Relaxed point defects in K3Au3Br8 (C2/c)

Each is one defect in a periodic cell, named by the atoms that it adds and removes. Nearby atoms may have rearranged, and its site needn't be the most stable one. Unless it was free, the lattice is the bulk crystal's, which may come from another functional.

Pt in place of one Au atom (Au17Br48K18Pt, charge +1), relaxed in r2SCAN+rVV10:
84
Lattice="11.9249 0 -0.0691 5.9625 11.6612 -0.0345 -2.9414 0 18.283" pbc="T T T"
Au 5.946 3.87 -0.022
Pt 5.967 11.657 -0.033
Br 2.112 0.415 1.216
Br 14.054 8.164 1.204
Br 10.852 1.787 1.254
Br 8.045 4.238 1.273
Br 4.859 5.672 1.315
K 7.925 7.736 1.27
Br 10.862 9.578 1.255
K 13.92 11.619 1.313
K 1.884 3.76 1.356
Br 5.373 9.687 2.117
Br 11.308 5.678 2.254
Br 5.424 1.768 2.373
Au 4.195 8.011 3.487
Au 10.083 4.059 3.585
Au 4.239 0.097 3.669
Br 7.713 6.313 4.279
Br 13.783 10.178 4.325
K 11.233 0.385 4.407
Br 1.861 2.435 4.405
K 11.251 8.065 4.469
K 5.196 4.172 4.576
Br 8.653 2.443 4.705
Br 2.769 6.381 4.66
Br 8.713 10.16 4.686
Au 12.321 4.03 5.443
Au 6.293 7.949 5.361
Au 6.394 0.109 5.536
Br 11.082 5.674 6.737
Br 5.102 9.607 6.672
Br 5.144 1.757 6.83
Br 8.345 0.303 7.741
Br 11.518 1.811 7.739
K 8.532 3.788 7.71
K 14.497 7.697 7.663
Br 11.531 9.547 7.725
K 8.493 11.599 7.69
Br 2.427 4.234 7.801
Br 5.607 5.687 7.769
Br 8.318 8.148 7.78
Au 4.519 3.895 9.115
Au 10.427 7.763 9.063
Au 4.494 11.658 9.105
Br 6.628 3.509 10.4
Br 9.34 5.972 10.41
Br 12.52 7.424 10.376
Br 3.43 9.845 10.437
Br 6.605 11.353 10.435
K 6.453 0.057 10.483
Br 3.415 2.11 10.452
K 0.45 3.961 10.514
K 6.416 7.872 10.473
Br 3.865 5.986 11.441
Br 9.804 9.898 11.351
Br 9.847 2.047 11.504
Au 8.556 11.548 12.642
Au 2.626 7.628 12.735
Au 8.656 3.706 12.814
Br 6.238 1.495 13.491
Br 12.179 5.277 13.517
Br 6.291 9.221 13.477
K 9.753 7.485 13.608
K 3.701 3.591 13.703
Br 1.166 1.482 13.849
Br 13.084 9.22 13.776
K 3.705 11.275 13.774
Br 7.236 5.343 13.895
Au 10.711 11.561 14.51
Au 4.864 7.6 14.594
Au 10.756 3.645 14.69
Br 9.526 9.892 15.807
Br 3.642 5.976 15.922
Br 9.585 1.967 16.063
K 13.067 7.896 16.824
K 1.027 0.039 16.86
Br 4.086 2.076 16.919
K 7.024 3.912 16.899
Br 10.092 5.983 16.861
Br 6.907 7.413 16.9
Br 4.1 9.866 16.926
Br 0.897 3.491 16.972
Br 12.843 11.24 16.964
Au 9.004 7.784 18.197

Pt in place of one Au atom (Au17Br48K18Pt, charge -1), relaxed in r2SCAN+rVV10:
84
Lattice="11.9249 0 -0.0691 5.9625 11.6612 -0.0345 -2.9414 0 18.283" pbc="T T T"
Au 6.035 3.934 -0.036
Au 11.894 7.665 -0.023
Au 5.956 11.612 -0.031
Br 8.206 4.35 1.153
Br 14.023 8.033 1.207
K 13.79 11.491 1.193
Br 2.108 0.262 1.326
Br 10.813 1.76 1.257
Br 4.939 5.71 1.338
Br 10.852 9.486 1.331
K 7.907 7.774 1.437
K 2.048 3.628 1.464
Br 5.344 1.835 2.273
Br 5.271 9.543 2.266
Br 11.572 5.547 2.537
Au 4.141 0.104 3.505
Au 4.097 7.864 3.587
Au 10.264 3.974 3.839
Br 13.698 10.17 4.259
Br 7.809 6.325 4.393
K 10.911 0.266 4.462
Br 1.632 2.234 4.515
Br 8.697 10.085 4.541
K 5.298 4.23 4.576
Br 8.558 2.5 4.735
K 11.206 7.998 4.68
Br 2.707 6.253 4.769
Au 6.283 0.1 5.42
Au 6.308 7.939 5.448
Pt 12.272 3.854 5.76
Br 5.105 1.778 6.729
Br 5.028 9.569 6.733
Br 11.056 5.599 6.942
K 2.38 0.138 7.425
Br 11.386 1.925 7.492
Br 2.272 4.051 7.515
Br 5.505 5.706 7.73
Br 11.55 9.594 7.721
K 8.369 3.866 7.794
Br 8.313 8.234 7.769
Br 8.266 0.482 7.889
K 2.609 7.589 7.873
Au 10.409 0.079 9.026
Au 4.45 3.877 9.059
Au 10.391 7.859 9.086
Br 6.631 11.324 10.137
Br 3.269 2.102 10.348
K 0.463 4.105 10.328
Br 9.272 6.085 10.443
Br 12.472 7.483 10.4
K 6.317 0.185 10.489
Br 6.642 3.478 10.507
K 6.362 7.979 10.452
Br 3.365 9.899 10.531
Br 3.806 6.045 11.262
Br 10.078 2.153 11.495
Br 9.855 9.902 11.491
Au 8.764 3.795 12.726
Au 2.618 7.647 12.667
Au 8.672 11.557 12.813
K 3.838 3.57 13.404
Br 12.277 5.378 13.479
Br 6.306 9.31 13.527
Br 6.334 1.46 13.603
K 3.696 11.335 13.644
K 9.762 7.495 13.676
Br 7.255 5.385 13.799
Br 13.121 9.196 13.84
Br 1.274 1.523 13.917
Au 4.85 7.646 14.538
Au 10.888 3.756 14.659
Au 10.834 11.524 14.713
Br 3.654 5.91 15.749
Br 9.716 2.041 15.937
Br 9.587 9.863 16.004
K 7.024 3.813 16.681
K 1.019 0.081 16.847
K 13.046 7.738 16.802
Br 12.844 11.293 16.841
Br 4.086 2.079 16.895
Br 10.035 5.876 16.908
Br 4.093 9.806 16.908
Br 0.964 3.615 16.971
Br 6.835 7.309 17.01

Ca in place of one K atom (Au18Br48CaK17, charge +1), relaxed in r2SCAN+rVV10:
84
Lattice="11.9249 0 -0.0691 5.9625 11.6612 -0.0345 -2.9414 0 18.283" pbc="T T T"
Au 5.963 3.98 -0.02
Au 12.005 7.907 -0.047
Br 10.784 1.795 1.106
Br 14.15 8.303 1.138
Br 2.011 0.179 1.165
K 7.823 0.137 1.259
Br 8.038 4.304 1.324
Br 4.864 5.76 1.32
Br 10.977 9.709 1.323
K 2.003 3.535 1.416
K 7.857 8.184 1.63
Br 11.425 5.514 2.101
Br 5.081 1.857 2.271
Br 5.239 10.087 2.963
Au 10.094 3.965 3.412
Au 4.095 0.004 3.513
Au 4.137 8.061 3.782
K 11.66 7.96 4.221
Br 7.819 6.253 4.434
Br 13.821 10.394 4.36
Br 0.972 1.563 4.491
K 5.34 4.218 4.479
Br 8.574 2.452 4.627
Br 2.757 6.238 4.624
Br 8.93 9.816 4.585
Ca 10.351 0.21 5.271
Au 12.109 3.657 5.414
Au 6.197 0.163 5.472
Au 6.408 7.873 5.576
Br 4.756 1.735 6.616
Br 11.39 5.689 6.552
Br 5.245 9.555 6.948
K 8.601 4.345 7.569
K 8.39 11.326 7.57
Br 8.333 0.296 7.725
Br 11.438 1.768 7.71
Br 5.51 5.644 7.667
Br 11.594 9.442 7.684
K 2.603 7.523 7.777
Br 8.409 7.928 7.851
Br 2.343 4.177 7.986
Au 4.536 3.799 9.056
Au 10.548 7.664 9.098
Au 10.388 0.016 9.154
Br 6.71 3.419 10.163
Br 12.64 7.382 10.395
Br 6.563 11.397 10.429
K 12.345 11.559 10.406
Br 3.552 1.993 10.464
Br 9.503 5.908 10.521
Br 3.409 9.846 10.539
K 6.566 7.914 10.68
K 0.685 3.905 10.891
Br 3.978 5.997 11.391
Br 9.71 9.807 11.364
Br 9.906 2.149 11.459
Au 8.656 11.645 12.582
Au 8.662 3.826 12.701
Au 2.712 7.621 12.7
Br 6.446 1.361 13.403
K 4.151 3.609 13.61
Br 12.206 5.537 13.649
Br 6.232 9.487 13.611
K 15.468 11.4 13.632
Br 1.422 1.767 13.698
Br 13.115 9.185 13.721
Br 7.176 5.419 13.789
K 9.651 7.561 13.756
Au 10.816 11.572 14.51
Au 4.887 7.745 14.647
Au 10.797 3.837 14.672
Br 9.439 10.071 15.833
Br 9.603 2.118 15.918
Br 3.801 5.94 15.854
K 0.876 0.24 16.632
K 13.025 7.599 16.629
Br 12.724 11.216 16.839
Br 4.116 2.2 16.914
Br 0.923 3.648 16.945
K 7.087 4.158 16.935
Br 10.047 6.06 16.88
Br 3.921 9.7 16.898
Br 6.892 7.551 17.103
Au 14.812 11.548 18.117

Ca in place of one K atom (Au18Br48CaK17, charge -1, atomic moments summing to 1.7 μB), relaxed in r2SCAN+rVV10:
84
Lattice="11.9249 0 -0.0691 5.9625 11.6612 -0.0345 -2.9414 0 18.283" pbc="T T T"
Au 5.602 3.668 0.03
Au 11.886 7.703 0.054
Br 2.323 0.71 1.107
Br 11.014 2.229 1.08
Br 7.822 4.317 1.129
Ca 1.74 3.675 1.153
K 7.733 7.675 1.221
Br 14.04 8.214 1.268
Br 10.766 9.54 1.358
K 14.023 11.583 1.429
Br 4.265 5.286 1.496
Br 5.365 9.791 2.203
Br 11.638 5.622 2.401
Br 5.637 1.746 2.547
Au 10.235 4.016 3.593
Au 4.192 8.15 3.574
Au 4.226 0.156 3.708
Br 1.998 2.771 4.076
Br 7.735 6.312 4.266
Br 13.65 10.151 4.424
K -0.436 0.465 4.568
Br 8.783 2.385 4.643
K 5.119 4.252 4.647
K 11.008 8.112 4.606
Br 8.549 10.356 4.709
Br 2.806 6.549 4.791
Au 12.444 4.155 5.409
Au 6.365 7.957 5.435
Au 6.343 0.147 5.635
Br 5.2 9.651 6.735
Br 11.062 5.598 6.803
Br 5.131 1.833 6.914
Br 8.416 0.321 7.746
K 8.486 3.704 7.707
Br 2.423 4.308 7.705
K 14.541 7.852 7.682
Br 8.391 8.09 7.743
Br 11.578 9.599 7.714
Br -0.239 1.746 7.797
Br 5.62 5.766 7.806
K 8.624 11.477 7.888
Au 10.509 7.758 9.043
Au 4.479 3.976 9.134
Au 4.579 11.606 9.101
K 0.438 3.998 10.324
Br 9.42 5.925 10.368
Br 12.617 7.405 10.363
Br 3.436 9.817 10.441
K 6.549 0.287 10.507
Br 3.346 2.176 10.463
Br 6.594 3.655 10.485
K 6.487 7.746 10.549
Br 6.649 11.22 10.502
Br 9.788 2.056 11.248
Br 9.986 9.992 11.267
Br 3.933 5.927 11.596
Au 8.663 3.793 12.547
Au 8.63 11.437 12.688
Au 2.697 7.65 12.782
K 10.139 7.479 13.314
Br 12.356 5.147 13.421
Br 5.976 1.642 13.549
K 3.978 11.274 13.538
Br 6.315 9.065 13.608
Br 13.194 9.338 13.733
K 3.349 3.547 13.816
Br 7.469 5.526 13.776
Br 1.097 1.205 13.934
Au 10.726 3.643 14.451
Au 10.748 11.479 14.62
Au 4.789 7.533 14.752
Br 9.24 2.07 15.546
Br 9.782 9.563 15.799
Br 3.456 5.976 16.083
K 6.673 3.885 16.627
K 12.955 8.139 16.827
K 7.127 11.23 16.756
Br 3.825 1.931 16.886
Br 4.1 9.867 16.888
Br 12.794 11.451 16.944
Br 0.524 3.275 16.976
Br 6.857 7.308 16.995
Br 10.045 5.748 17.171
Au 9.093 0.23 18.091

Ca in place of one K atom (Au18Br48CaK17, atomic moments summing to 0.8 μB), relaxed in r2SCAN+rVV10:
84
Lattice="11.9249 0 -0.0691 5.9625 11.6612 -0.0345 -2.9414 0 18.283" pbc="T T T"
Au 5.609 3.654 0.018
Au 11.888 7.722 0.059
Br 2.272 0.674 1.076
Br 11.014 2.214 1.064
Br 7.821 4.25 1.103
Ca 1.751 3.698 1.174
K 7.696 7.656 1.247
Br 14.026 8.189 1.291
Br 10.793 9.561 1.345
Br 4.317 5.28 1.477
K 14.013 11.584 1.48
Br 5.328 9.786 2.201
Br 11.634 5.594 2.387
Br 5.586 1.73 2.546
Au 10.244 3.974 3.578
Au 4.173 8.126 3.565
Au 4.209 0.127 3.727
Br 1.999 2.746 4.06
Br 7.752 6.268 4.264
Br 13.637 10.108 4.443
K -0.431 0.427 4.597
Br 8.787 2.344 4.62
K 10.987 8.08 4.623
K 5.134 4.221 4.67
Br 8.538 10.318 4.711
Br 2.808 6.503 4.771
Au 12.452 4.129 5.402
Au 6.374 7.918 5.414
Au 6.349 0.118 5.647
Br 5.215 9.61 6.726
Br 11.083 5.568 6.81
Br 5.159 1.812 6.933
Br 8.433 0.298 7.74
K 8.484 3.698 7.694
Br 2.432 4.285 7.703
K 14.547 7.837 7.664
Br 11.574 9.584 7.714
Br -0.25 1.733 7.802
Br 5.613 5.76 7.8
Br 8.403 8.082 7.76
K 8.63 11.479 7.884
Au 10.51 7.756 9.046
Au 4.477 3.978 9.13
Au 4.576 11.6 9.1
K 0.442 3.996 10.334
Br 9.432 5.934 10.373
Br 12.608 7.415 10.353
Br 3.438 9.826 10.438
K 6.547 0.298 10.513
Br 3.354 2.185 10.465
Br 6.581 3.672 10.478
Br 6.637 11.228 10.489
K 6.493 7.742 10.575
Br 9.772 2.089 11.243
Br 9.977 10.011 11.267
Br 3.909 5.964 11.583
Au 8.657 3.826 12.549
Au 8.638 11.464 12.691
Au 2.699 7.69 12.787
K 10.141 7.499 13.312
Br 12.375 5.186 13.426
K 3.985 11.33 13.508
Br 5.985 1.671 13.562
Br 6.309 9.109 13.639
Br 13.213 9.387 13.741
K 3.358 3.577 13.789
Br 7.456 5.568 13.76
Br 1.112 1.24 13.93
Au 10.75 3.681 14.447
Au 10.767 11.501 14.629
Au 4.789 7.564 14.773
Br 9.273 2.113 15.559
Br 9.827 9.573 15.812
Br 3.469 5.994 16.1
K 6.666 3.905 16.569
K 7.121 11.185 16.7
K 12.923 8.134 16.81
Br 3.828 1.907 16.913
Br 4.042 9.902 16.91
Br 12.802 11.518 16.948
Br 0.549 3.262 16.99
Br 6.852 7.367 17.015
Br 10.027 5.785 17.163
Au 9.065 0.243 18.095
